Relaxed structures from a DFT study of Te on Si's site at the stacking fault (4,1) on (0001) in SiC (P63mc); 4H polytype

They can include metastable forms, forms that only their symmetry keeps from distorting, and reference structures, such as a clean host or a free molecule. Many lattices were held, and may come from another functional. Learned potentials proposed many of the starting structures, and made any amorphous part.

A periodic cell with the fault and a point defect at one site (108 C, 107 Si and 1 Te atoms), relaxed in r2SCAN:
216
Lattice="9.2277 -5.3276 0 0 10.6552 0 0 0 22.6585" pbc="T T T"
C 7.677 -2.665 1.873
C 3.074 -0.007 1.881
C 6.15 -0.003 1.878
C 9.225 -0.007 1.886
C 1.536 2.659 1.884
C 4.611 2.659 1.884
C 7.698 2.663 1.873
C 3.073 5.32 1.886
C 6.149 5.32 1.886
C 9.224 5.324 1.878
C 1.537 7.981 1.877
C 4.61 7.981 1.877
Si 9.212 -3.55 2.486
Si 4.613 -0.901 2.493
Si 7.684 -0.893 2.506
Si 3.074 1.767 2.504
Si 6.162 1.778 2.486
Si 1.536 4.433 2.509
Si 4.611 4.433 2.509
Si 7.69 4.435 2.506
Si 0.001 7.097 2.505
Si 3.073 7.095 2.505
Si 6.146 7.096 2.505
Si 1.534 9.754 2.493
C 9.201 -3.545 4.358
C 4.616 -0.911 4.373
C 7.684 -0.895 4.395
C 3.073 1.751 4.406
C 6.173 1.782 4.358
C 1.538 4.428 4.4
C 4.608 4.427 4.4
C 7.69 4.433 4.396
C 0.003 7.091 4.393
C 3.073 7.093 4.392
C 6.142 7.091 4.393
C 1.53 9.745 4.373
Si 6.151 -1.792 5.029
Si 9.221 -1.783 5.021
Si 1.486 0.866 4.955
Si 4.66 0.866 4.955
Si 7.695 0.88 5.023
Si 3.073 3.532 5.024
Si 6.153 3.544 5.021
Si 9.224 3.536 5.029
Si 1.54 6.205 5.029
Si 4.606 6.205 5.029
Si 7.679 6.208 5.024
Si 3.073 8.871 5.014
C 1.289 0.806 6.795
C 4.857 0.806 6.795
C 6.159 -1.81 6.923
C 9.219 -1.785 6.919
C 7.729 0.872 6.923
C 3.073 3.547 6.929
C 6.155 3.543 6.919
C 9.215 3.518 6.923
C 1.549 6.2 6.926
C 4.597 6.199 6.926
C 7.645 6.2 6.923
C 3.073 8.877 6.906
Si 9.144 -3.544 7.546
Si 6.23 1.783 7.546
Si 4.626 -0.921 7.556
Si 7.685 -0.896 7.551
Si 1.522 4.428 7.566
Si 4.624 4.428 7.566
Si 7.689 4.431 7.552
Si 0.015 7.085 7.556
Si 3.073 7.1 7.551
Si 6.13 7.085 7.556
Si 1.52 9.735 7.556
Te 3.073 1.465 7.686
C 6.148 -3.543 9.444
C 1.523 -0.873 9.447
C 4.623 -0.873 9.447
C 7.688 -0.879 9.44
C 0.001 1.788 9.442
C 6.146 1.788 9.442
C 9.226 1.785 9.444
C 7.686 4.449 9.441
C 3.073 7.118 9.442
C 1.527 4.459 9.45
C 4.62 4.46 9.451
C 3.073 1.887 9.735
Si 9.22 -5.32 10.077
Si 4.615 -2.651 10.077
Si 7.68 -2.651 10.075
Si 3.073 -0.002 10.085
Si 6.154 0.007 10.077
Si 9.218 0.016 10.074
Si 1.494 2.724 10.148
Si 4.652 2.724 10.147
Si 7.694 2.677 10.075
Si 3.073 5.339 10.075
Si 6.157 5.344 10.074
Si 1.532 8.004 10.077
C 9.225 -5.317 11.963
C 4.608 -2.657 11.963
C 7.682 -2.653 11.962
C 3.073 0.001 11.982
C 6.149 0.011 11.963
C 9.221 0.009 11.964
C 1.507 2.681 12.012
C 4.639 2.681 12.012
C 7.692 2.675 11.962
C 3.073 5.332 11.961
C 6.153 5.337 11.964
C 1.539 7.998 11.963
Si 7.689 -4.428 12.589
Si 3.073 -1.771 12.597
Si 6.145 -1.766 12.585
Si 9.207 -1.762 12.613
Si 1.531 0.895 12.6
Si 4.615 0.895 12.6
Si 7.685 0.899 12.59
Si 3.073 3.559 12.598
Si 6.167 3.566 12.613
Si 1.535 6.223 12.587
Si 4.611 6.223 12.588
Si 0.002 8.889 12.585
C 7.689 -4.432 14.476
C 3.074 -1.774 14.481
C 6.147 -1.769 14.474
C 9.216 -1.763 14.491
C 1.534 0.893 14.484
C 4.612 0.893 14.484
C 7.686 0.896 14.477
C 3.073 3.559 14.483
C 6.159 3.564 14.491
C 1.535 6.22 14.474
C 4.612 6.221 14.474
C 0 8.886 14.475
Si 6.149 -3.545 15.103
Si 9.224 -3.544 15.108
Si 1.537 -0.883 15.108
Si 4.61 -0.883 15.108
Si 7.681 -0.878 15.111
Si 3.073 1.781 15.108
Si 6.15 1.784 15.108
Si 9.226 1.782 15.104
Si 1.533 4.447 15.108
Si 4.614 4.447 15.108
Si 7.693 4.449 15.111
Si 3.074 7.107 15.105
C 6.15 -3.548 16.995
C 9.225 -3.548 16.998
C 1.536 -0.886 16.998
C 4.611 -0.886 16.998
C 7.684 -0.883 17
C 3.074 1.779 16.999
C 6.15 1.78 16.998
C 9.226 1.779 16.995
C 1.535 4.443 16.998
C 4.612 4.443 16.998
C 7.691 4.445 17
C 3.074 7.105 16.996
Si 7.688 -4.435 17.624
Si 3.074 -1.774 17.623
Si 6.148 -1.773 17.625
Si 9.225 -1.772 17.624
Si 1.536 0.891 17.624
Si 4.612 0.891 17.624
Si 7.687 0.892 17.624
Si 3.074 3.555 17.624
Si 6.151 3.556 17.623
Si 1.536 6.218 17.623
Si 4.612 6.218 17.623
Si -0.001 8.882 17.625
C 7.688 -4.439 19.514
C 6.15 -1.776 19.515
C 9.226 -1.775 19.514
C 1.536 0.888 19.515
C 4.612 0.888 19.515
C 7.688 0.889 19.514
C 3.074 3.552 19.515
C 6.15 3.552 19.514
C 9.226 3.551 19.515
C 1.536 6.215 19.513
C 4.612 6.215 19.513
C 3.074 8.879 19.514
Si 9.226 -3.551 20.136
Si 4.612 -0.889 20.136
Si 7.688 -0.887 20.134
Si 3.074 1.776 20.136
Si 6.15 1.776 20.136
Si 9.226 1.774 20.135
Si 1.536 4.44 20.136
Si 4.612 4.44 20.136
Si 7.688 4.44 20.134
Si 3.074 7.102 20.135
Si 6.149 7.102 20.135
Si 1.536 9.766 20.136
C 9.225 -3.553 22.022
C 4.612 -0.891 22.021
C 7.688 -0.889 22.018
C 3.074 1.773 22.021
C 6.15 1.775 22.021
C 1.536 4.437 22.022
C 4.612 4.437 22.022
C 7.687 4.438 22.018
C -0.001 7.099 22.019
C 3.074 7.099 22.019
C 6.149 7.099 22.019
C 1.536 9.764 22.021
Si 7.683 -2.665 22.644
Si 3.074 -0.003 22.648
Si 6.151 -0.003 22.647
Si 1.536 2.661 22.649
Si 4.611 2.661 22.65
Si 7.692 2.663 22.645
Si 9.225 5.325 22.647
Si 1.536 7.986 22.647
Si 4.611 7.986 22.646
Si 9.226 -0.004 22.651
Si 3.074 5.324 22.651
Si 6.15 5.324 22.651

A periodic cell with the fault and a point defect at one site (108 C, 107 Si and 1 Te atoms), relaxed in r2SCAN:
216
Lattice="9.2277 -5.3276 0 0 10.6552 0 0 0 22.6585" pbc="T T T"
C 9.225 -5.327 1.878
C 4.608 -2.66 1.886
C 7.682 -2.657 1.877
C 3.072 0.003 1.884
C 6.146 0.004 1.886
C 9.218 0.004 1.877
C 1.532 2.668 1.881
C 4.61 2.667 1.884
C 7.684 2.668 1.886
C 3.074 5.33 1.878
C 6.157 5.337 1.874
C 1.532 7.983 1.873
Si 6.148 -3.545 2.505
Si 9.216 -3.546 2.493
Si 4.609 -0.884 2.509
Si 7.683 -0.884 2.505
Si 3.069 1.78 2.504
Si 6.146 1.779 2.509
Si 9.22 1.776 2.505
Si 1.528 4.448 2.493
Si 7.688 4.445 2.506
Si 4.623 4.45 2.486
Si 3.071 7.103 2.506
Si 1.534 9.755 2.486
C 6.145 -3.54 4.392
C 9.207 -3.544 4.372
C 4.605 -0.879 4.4
C 7.681 -0.883 4.392
C 3.055 1.789 4.406
C 6.14 1.78 4.4
C 9.214 1.777 4.392
C 7.686 4.447 4.396
C 1.522 4.455 4.373
C 4.632 4.458 4.358
C 3.069 7.104 4.396
C 1.531 9.743 4.358
Si 7.676 -4.432 5.029
Si 6.146 -1.766 5.03
Si 9.221 -1.771 5.014
Si 1.495 0.856 4.955
Si 4.597 0.898 5.024
Si 7.679 0.889 5.029
Si 9.218 3.549 5.024
Si 3.083 3.606 4.955
Si 6.148 3.56 5.021
Si 1.525 6.225 5.029
Si 4.612 6.227 5.024
Si 3.068 8.88 5.021
C 1.345 0.716 6.795
C 3.129 3.806 6.795
C 6.145 -1.755 6.926
C 9.226 -1.773 6.906
C 4.61 0.891 6.929
C 7.669 0.885 6.926
C 9.193 3.524 6.923
C 6.148 3.562 6.919
C 1.514 6.242 6.924
C 7.656 6.225 6.923
C 4.621 6.261 6.923
C 3.066 8.88 6.919
Si 4.661 4.507 7.546
Si 1.504 9.694 7.546
Si 6.145 -3.526 7.556
Si 9.193 -3.547 7.555
Si 4.597 -0.893 7.566
Si 7.687 -0.885 7.551
Si 6.149 1.794 7.565
Si 9.203 1.769 7.556
Si 7.684 4.446 7.552
Si 1.518 4.469 7.555
Si 3.068 7.107 7.551
Te 2.806 1.933 7.686
C 6.16 -3.554 9.444
C 1.55 -0.89 9.442
C 7.702 -0.894 9.442
C 0.006 1.758 9.447
C 1.556 4.444 9.447
C 4.622 4.431 9.442
C 7.696 4.435 9.44
C 0.006 7.099 9.444
C 3.084 7.101 9.44
C 4.626 -0.904 9.45
C 6.173 1.774 9.45
C 3.171 1.721 9.735
Si 7.699 -2.672 10.077
Si 3.107 -0.065 10.148
Si 6.161 -0.005 10.075
Si 1.536 2.665 10.085
Si 4.686 2.67 10.148
Si 7.707 2.663 10.074
Si 0.013 5.325 10.077
Si 3.084 5.329 10.077
Si 6.166 5.328 10.075
Si 1.545 7.979 10.075
Si 4.624 7.978 10.074
Si 0.004 10.648 10.077
C 7.697 -2.664 11.963
C 0.008 -0.005 11.963
C 3.077 -0.032 12.012
C 6.156 -0.002 11.961
C 1.538 2.664 11.981
C 4.642 2.679 12.012
C 7.699 2.663 11.964
C 0.004 5.322 11.963
C 3.085 5.323 11.963
C 6.163 5.327 11.962
C 1.544 7.982 11.962
C 4.619 7.984 11.964
Si 7.7 -4.44 12.585
Si 6.157 -1.779 12.587
Si 1.541 0.881 12.6
Si 4.62 0.885 12.597
Si 7.695 0.885 12.587
Si 0.003 3.55 12.597
Si 3.084 3.552 12.6
Si 6.172 3.56 12.612
Si 1.543 6.207 12.585
Si 4.622 6.208 12.59
Si 0.011 8.876 12.589
Si 3.079 8.857 12.612
C 7.696 -4.442 14.474
C 6.155 -1.779 14.474
C 1.541 0.884 14.483
C 4.62 0.884 14.483
C 7.694 0.886 14.474
C 3.081 3.55 14.483
C 0.002 3.55 14.481
C 6.167 3.553 14.491
C 1.542 6.21 14.474
C 4.62 6.21 14.476
C 0.007 8.876 14.476
C 3.082 8.865 14.491
Si 6.157 -3.555 15.103
Si 4.618 -0.893 15.108
Si 7.692 -0.89 15.104
Si 0.004 1.775 15.107
Si 3.08 1.773 15.108
Si 6.158 1.774 15.108
Si 1.541 4.436 15.107
Si 4.621 4.437 15.108
Si 7.7 4.44 15.111
Si 0.005 7.1 15.103
Si 3.081 7.094 15.111
Si 1.544 9.762 15.107
C 6.154 -3.554 16.995
C 4.616 -0.89 16.998
C 7.691 -0.889 16.996
C 0.002 1.774 16.998
C 3.079 1.774 16.998
C 6.155 1.774 16.998
C 1.54 4.438 16.998
C 4.617 4.438 16.998
C 7.695 4.44 17
C 0.002 7.101 16.995
C 3.078 7.098 17
C 1.541 9.765 16.998
Si 7.692 -4.44 17.625
Si 6.154 -1.778 17.623
Si 1.54 0.886 17.624
Si 4.616 0.886 17.624
Si 7.692 0.886 17.623
Si 3.078 3.55 17.624
Si 0.001 3.55 17.623
Si 6.155 3.55 17.623
Si 1.539 6.213 17.624
Si 4.617 6.213 17.624
Si 0.003 8.877 17.624
Si 3.078 8.876 17.623
C 7.689 -4.44 19.515
C 3.076 -1.777 19.514
C 6.151 -1.776 19.513
C 1.538 0.887 19.515
C 4.614 0.887 19.515
C 7.689 0.887 19.513
C -0.001 3.551 19.514
C 3.076 3.551 19.515
C 6.152 3.551 19.514
C 1.537 6.215 19.515
C 4.614 6.215 19.514
C 0.001 8.878 19.514
Si 6.151 -3.551 20.135
Si 1.538 -0.889 20.136
Si 4.614 -0.889 20.136
Si 7.688 -0.888 20.135
Si -0.001 1.776 20.135
Si 3.075 1.775 20.136
Si 6.152 1.775 20.136
Si 9.226 1.775 20.135
Si 1.537 4.439 20.135
Si 4.614 4.439 20.136
Si 7.69 4.439 20.135
Si 3.076 7.103 20.134
C 9.225 -3.55 22.02
C 6.149 -3.549 22.019
C 4.612 -0.887 22.022
C 7.686 -0.886 22.019
C 3.074 1.777 22.021
C 6.15 1.777 22.022
C 9.223 1.777 22.019
C 1.535 4.441 22.021
C 4.613 4.441 22.021
C 7.688 4.44 22.018
C 3.075 7.104 22.018
C 1.537 9.767 22.021
Si 7.685 -2.661 22.646
Si 3.074 0.001 22.65
Si 9.223 0.002 22.646
Si 1.535 2.665 22.648
Si 4.612 2.664 22.65
Si 3.074 5.33 22.647
Si 6.153 5.332 22.645
Si 9.225 5.328 22.647
Si 1.535 7.988 22.644
Si 4.611 -2.662 22.65
Si 6.149 0.002 22.651
Si 7.686 2.665 22.65

A periodic cell with the fault and a point defect at one site (108 C, 107 Si and 1 Te atoms), relaxed in r2SCAN:
216
Lattice="9.2277 -5.3276 0 0 10.6552 0 0 0 22.6585" pbc="T T T"
C 4.821 2.849 1.75
C 3.019 -0.272 1.75
C 7.716 -2.659 1.894
C 6.154 -0.001 1.872
C 1.553 2.655 1.899
C 7.727 2.654 1.89
C 0.009 5.303 1.894
C 3.088 5.328 1.887
C 6.191 5.36 1.89
C 1.529 7.942 1.89
C 4.641 7.964 1.89
C 0.005 10.645 1.887
Si 6.18 -3.543 2.521
Si 4.631 -0.917 2.517
Si 7.694 -0.89 2.517
Si 0.009 1.757 2.533
Si 6.185 1.776 2.517
Si 1.559 4.441 2.533
Si 7.697 4.433 2.517
Si 4.652 4.514 2.508
Si 0.007 7.075 2.521
Si 3.085 7.1 2.517
Si 1.492 9.697 2.508
Te 3.357 1.613 2.645
C 6.145 -3.545 4.409
C 9.209 -3.548 4.419
C 1.528 -0.879 4.407
C 4.593 -0.889 4.412
C 7.677 -0.88 4.408
C 6.142 1.795 4.413
C 9.218 1.778 4.409
C 4.602 4.444 4.407
C 7.682 4.445 4.408
C 1.526 4.455 4.419
C 3.067 7.107 4.408
C 2.983 1.83 4.71
Si 6.138 -1.771 5.045
Si 9.216 -1.769 5.049
Si 7.678 0.897 5.045
Si 6.145 3.562 5.048
Si 9.214 3.552 5.043
Si 1.525 6.229 5.044
Si 4.607 6.227 5.043
Si 7.672 6.22 5.044
Si 3.064 8.881 5.048
Si 1.47 0.882 5.118
Si 4.611 0.889 5.061
Si 3.047 3.614 5.118
C 3.063 -1.768 6.942
C 6.143 -1.769 6.938
C 9.221 -1.772 6.943
C 7.679 0.892 6.938
C 6.139 3.559 6.942
C 9.215 3.553 6.937
C 1.526 6.225 6.938
C 4.606 6.226 6.937
C 7.676 6.221 6.938
C 1.504 0.874 6.99
C 4.611 0.889 6.959
C 3.071 3.588 6.99
Si 6.142 -3.543 7.563
Si 9.207 -3.548 7.582
Si 4.605 -0.883 7.57
Si 7.68 -0.883 7.563
Si 3.064 1.783 7.567
Si 6.143 1.78 7.57
Si 9.216 1.78 7.563
Si 7.679 4.445 7.563
Si 1.525 4.456 7.582
Si 4.612 4.458 7.584
Si 3.066 7.11 7.563
Si 1.522 9.76 7.584
C 6.145 -3.547 9.45
C 9.216 -3.546 9.462
C 4.607 -0.887 9.454
C 7.682 -0.884 9.45
C 3.068 1.78 9.456
C 6.147 1.781 9.454
C 9.22 1.779 9.45
C 1.527 4.447 9.462
C 4.614 4.448 9.463
C 7.685 4.444 9.45
C 3.07 7.105 9.45
C 1.531 9.763 9.464
Si 9.222 -5.325 10.08
Si 7.681 -2.658 10.08
Si 3.07 0.003 10.078
Si 6.145 0.004 10.075
Si 9.218 0.005 10.08
Si 1.53 2.668 10.08
Si 4.608 2.668 10.078
Si 7.684 2.668 10.076
Si 3.071 5.331 10.08
Si 6.15 5.333 10.081
Si 1.532 7.99 10.081
Si 4.607 7.994 10.076
C 9.225 -5.326 11.964
C 7.685 -2.661 11.965
C 3.072 0.001 11.964
C 6.148 0.002 11.962
C 9.222 0.003 11.965
C 1.534 2.666 11.965
C 4.611 2.666 11.964
C 7.687 2.666 11.962
C 3.073 5.329 11.964
C 6.151 5.331 11.965
C 1.534 7.99 11.965
C 4.61 7.992 11.962
Si 7.688 -4.437 12.587
Si 6.148 -1.774 12.586
Si 9.224 -1.774 12.587
Si 1.535 0.889 12.587
Si 4.611 0.89 12.586
Si 7.686 0.89 12.586
Si 3.073 3.553 12.587
Si 6.149 3.554 12.586
Si 9.225 3.553 12.586
Si 1.535 6.215 12.587
Si 4.612 6.217 12.586
Si 3.073 8.88 12.586
C 7.69 -4.439 14.471
C 3.075 -1.776 14.471
C 6.151 -1.775 14.47
C 1.537 0.888 14.472
C 4.613 0.888 14.471
C 7.689 0.888 14.47
C 0 3.552 14.472
C 3.075 3.552 14.472
C 6.151 3.552 14.471
C 1.537 6.214 14.471
C 4.614 6.216 14.471
C -0.001 8.879 14.471
Si 6.153 -3.552 15.098
Si 1.537 -0.888 15.099
Si 4.614 -0.888 15.099
Si 7.69 -0.888 15.098
Si 0 1.776 15.1
Si 3.076 1.776 15.099
Si 6.152 1.776 15.099
Si 1.538 4.439 15.1
Si 4.613 4.44 15.099
Si 7.69 4.44 15.098
Si 0 7.102 15.098
Si 3.075 7.103 15.098
C 6.156 -3.553 16.986
C 4.616 -0.89 16.988
C 7.694 -0.89 16.987
C 0.002 1.775 16.991
C 3.078 1.775 16.988
C 6.155 1.774 16.988
C 1.54 4.438 16.991
C 4.615 4.44 16.989
C 7.691 4.439 16.987
C 0.003 7.1 16.986
C 3.077 7.102 16.987
C 1.538 9.766 16.989
Si 7.693 -4.442 17.618
Si 6.157 -1.778 17.613
Si 1.541 0.887 17.616
Si 4.617 0.886 17.614
Si 7.695 0.884 17.613
Si 0.003 3.55 17.619
Si 3.078 3.55 17.616
Si 9.226 3.547 17.611
Si 6.155 3.551 17.613
Si 1.541 6.213 17.618
Si 4.617 6.219 17.611
Si 3.078 8.877 17.614
C 7.697 -4.444 19.511
C 3.079 -1.778 19.503
C 6.163 -1.781 19.501
C 1.543 0.885 19.508
C 4.621 0.884 19.504
C 7.699 0.881 19.501
C 0.007 3.548 19.511
C 3.081 3.548 19.508
C 9.223 3.541 19.497
C 6.155 3.551 19.502
C 1.545 6.211 19.511
C 4.621 6.225 19.497
Si 6.161 -3.552 20.131
Si 4.626 -0.897 20.117
Si 7.697 -0.892 20.131
Si 0.008 1.772 20.136
Si 3.085 1.771 20.129
Si 6.165 1.77 20.117
Si 1.545 4.435 20.136
Si 7.693 4.434 20.131
Si 4.619 4.453 20.11
Si 0.005 7.096 20.131
Si 3.082 7.104 20.131
Si 1.529 9.756 20.11
C 6.168 -3.552 22.018
C 4.633 -0.904 21.995
C 7.7 -0.894 22.018
C 0.014 1.772 22.027
C 3.101 1.761 22.03
C 6.176 1.768 21.995
C 1.549 4.43 22.026
C 7.694 4.432 22.021
C 4.621 4.466 21.98
C 0.009 7.09 22.018
C 3.085 7.103 22.021
C 1.519 9.748 21.98
Si 3.07 -0.059 22.578
Si 6.159 -0.004 22.638
Si 1.561 2.651 22.649
Si 4.662 2.699 22.578
Si 3.086 5.328 22.645
Si 6.163 5.33 22.649
Si 1.541 7.981 22.649
Si 0.005 10.647 22.646
Si 4.628 -2.673 22.654
Si 7.703 -2.665 22.655
Si 7.704 2.656 22.654
Si 0.008 5.317 22.655

A periodic cell with the fault and a point defect at one site (108 C, 107 Si and 1 Te atoms), relaxed in r2SCAN:
216
Lattice="9.2277 -5.3276 0 0 10.6552 0 0 0 22.6585" pbc="T T T"
C 3.077 -0.189 1.768
C 4.747 2.74 1.79
C 1.381 2.756 1.771
C 7.667 -2.66 1.887
C 0.005 0.002 1.883
C 6.146 0.001 1.884
C 9.21 0.013 1.887
C 7.704 2.668 1.888
C 3.075 5.321 1.884
C 6.164 5.336 1.889
C 1.53 7.967 1.887
C 4.618 7.967 1.887
Si 9.178 -3.555 2.52
Si 4.64 -0.932 2.52
Si 7.686 -0.888 2.523
Si 6.195 1.769 2.525
Si 9.224 1.774 2.523
Si 7.692 4.44 2.524
Si 1.515 4.483 2.521
Si 4.631 4.479 2.525
Si 3.075 7.099 2.523
Si 6.15 7.1 2.523
Si 1.511 9.723 2.519
Te 3.056 1.759 2.577
C 6.154 -3.552 4.407
C 1.546 -0.876 4.408
C 4.61 -0.877 4.409
C 7.692 -0.888 4.41
C 0.015 1.776 4.409
C 6.143 1.775 4.412
C 1.546 4.431 4.41
C 4.609 4.432 4.412
C 7.691 4.44 4.41
C 0.001 7.104 4.407
C 3.077 7.105 4.41
Si 7.692 -4.438 5.05
Si 6.153 -1.777 5.05
Si 0.003 8.88 5.05
Si 3.078 -1.772 5.057
Si 7.692 0.889 5.051
C 3.084 1.782 5.058
Si 0.005 3.551 5.057
Si 6.151 3.551 5.058
Si 1.538 6.216 5.05
Si 4.617 6.217 5.051
Si 1.513 0.874 5.162
Si 4.647 0.872 5.165
Si 3.078 3.589 5.165
C 3.078 -1.768 6.95
C 6.16 -1.783 6.939
C 7.702 0.888 6.94
C 0.008 3.549 6.95
C 9.224 3.545 6.939
C 1.536 6.226 6.939
C 4.62 6.227 6.94
C 7.682 6.215 6.939
C 1.471 0.849 7.028
C 4.689 0.846 7.031
C 6.147 3.549 6.951
C 3.077 3.638 7.031
Si 3.08 1.778 7.452
Si 6.154 -3.551 7.567
Si 9.208 -3.556 7.603
Si 4.632 -0.904 7.604
Si 7.693 -0.888 7.568
Si 6.176 1.77 7.604
Si 7.69 4.44 7.567
Si 1.533 4.464 7.604
Si 4.622 4.464 7.604
Si 0.002 7.105 7.567
Si 3.078 7.106 7.568
Si 1.524 9.752 7.603
C 3.078 1.777 9.422
C 6.153 -3.551 9.455
C 9.218 -3.544 9.475
C 4.615 -0.901 9.476
C 7.687 -0.885 9.454
C 6.165 1.784 9.476
C 1.527 4.447 9.477
C 4.627 4.447 9.476
C 7.695 4.443 9.454
C 0.001 7.104 9.455
C 3.077 7.1 9.454
C 1.54 9.755 9.475
Si 7.687 -2.658 10.087
Si 0.004 0.002 10.082
Si 3.078 0.011 10.071
Si 6.151 0.002 10.082
Si 9.222 0.002 10.088
Si 1.549 2.659 10.071
Si 4.606 2.659 10.071
Si 7.696 2.669 10.088
Si 3.077 5.326 10.083
Si 6.16 5.33 10.088
Si 1.541 7.986 10.087
Si 4.614 7.985 10.088
C 7.688 -2.661 11.971
C 0.002 0.001 11.968
C 3.077 0.002 11.963
C 6.153 0.001 11.969
C 9.225 0.003 11.971
C 1.54 2.664 11.963
C 4.614 2.664 11.963
C 7.695 2.667 11.971
C 3.077 5.327 11.969
C 6.157 5.33 11.971
C 1.54 7.988 11.971
C 4.615 7.987 11.971
Si 7.693 -4.438 12.59
Si 3.077 -1.774 12.584
Si 6.151 -1.775 12.589
Si 1.542 0.89 12.585
Si 4.613 0.89 12.585
Si 7.689 0.89 12.59
Si 3.077 3.549 12.586
Si 0.003 3.551 12.584
Si 6.151 3.551 12.584
Si 1.539 6.214 12.59
Si 4.616 6.214 12.59
Si 0.003 8.88 12.59
C 7.691 -4.439 14.475
C 3.077 -1.775 14.472
C 6.152 -1.775 14.475
C 1.539 0.888 14.473
C 4.615 0.888 14.473
C 7.69 0.889 14.474
C 0.001 3.552 14.472
C 3.077 3.552 14.473
C 6.152 3.552 14.472
C 1.539 6.215 14.475
C 4.615 6.215 14.474
C 0.002 8.88 14.475
Si 6.152 -3.552 15.097
Si 1.539 -0.887 15.098
Si 4.614 -0.887 15.098
Si 7.691 -0.888 15.097
Si 0.001 1.776 15.098
Si 3.077 1.776 15.096
Si 6.152 1.776 15.098
Si 1.539 4.439 15.098
Si 4.614 4.439 15.098
Si 7.69 4.44 15.097
Si 0.001 7.104 15.097
Si 3.077 7.104 15.097
C 6.152 -3.552 16.987
C 1.538 -0.889 16.99
C 4.615 -0.889 16.99
C 7.691 -0.888 16.987
C -0.001 1.776 16.99
C 3.076 1.776 16.987
C 6.153 1.776 16.99
C 1.538 4.441 16.99
C 4.615 4.44 16.99
C 7.689 4.439 16.987
C 0 7.103 16.987
C 3.077 7.104 16.987
Si 3.077 -1.777 17.612
Si 6.155 -1.778 17.61
Si 1.538 0.888 17.609
Si 4.614 0.888 17.61
Si 7.692 0.886 17.611
Si 0 3.552 17.612
Si 3.076 3.552 17.61
Si 6.152 3.552 17.613
Si 9.225 3.55 17.61
Si 1.539 6.219 17.61
Si 4.614 6.218 17.611
Si 7.688 6.214 17.61
C 3.076 -1.776 19.505
C 6.158 -1.78 19.5
C 1.536 0.886 19.501
C 4.615 0.886 19.502
C 7.694 0.884 19.502
C 9.221 3.548 19.5
C 0.001 3.551 19.505
C 3.076 3.553 19.502
C 6.151 3.55 19.506
C 1.538 6.222 19.501
C 4.613 6.22 19.502
C 7.684 6.211 19.501
Si 9.22 -3.558 20.112
Si 4.623 -0.893 20.112
Si 7.692 -0.89 20.127
Si 3.075 1.775 20.113
Si 6.158 1.77 20.115
Si 1.539 4.449 20.113
Si 4.612 4.447 20.115
Si 7.687 4.437 20.128
Si -0.001 7.103 20.126
Si 3.076 7.105 20.128
Si 6.152 7.102 20.126
Si 1.529 9.762 20.112
C 9.211 -3.562 21.993
C 4.63 -0.899 21.992
C 7.692 -0.891 22.019
C 3.073 1.773 22.015
C 6.164 1.767 21.998
C 9.226 1.775 22.016
C 7.686 4.437 22.02
C 1.537 4.457 21.993
C 4.613 4.453 21.998
C 3.075 7.105 22.02
C 6.151 7.101 22.016
C 1.521 9.756 21.992
Si 7.685 -2.665 22.646
Si 3.075 -0.041 22.573
Si 6.152 -0.003 22.639
Si 9.225 0.002 22.646
Si 1.505 2.682 22.574
Si 4.639 2.677 22.582
Si 7.691 2.663 22.647
Si 3.075 5.328 22.639
Si 6.153 5.328 22.648
Si 9.226 5.326 22.638
Si 1.535 7.987 22.646
Si 4.615 7.987 22.646
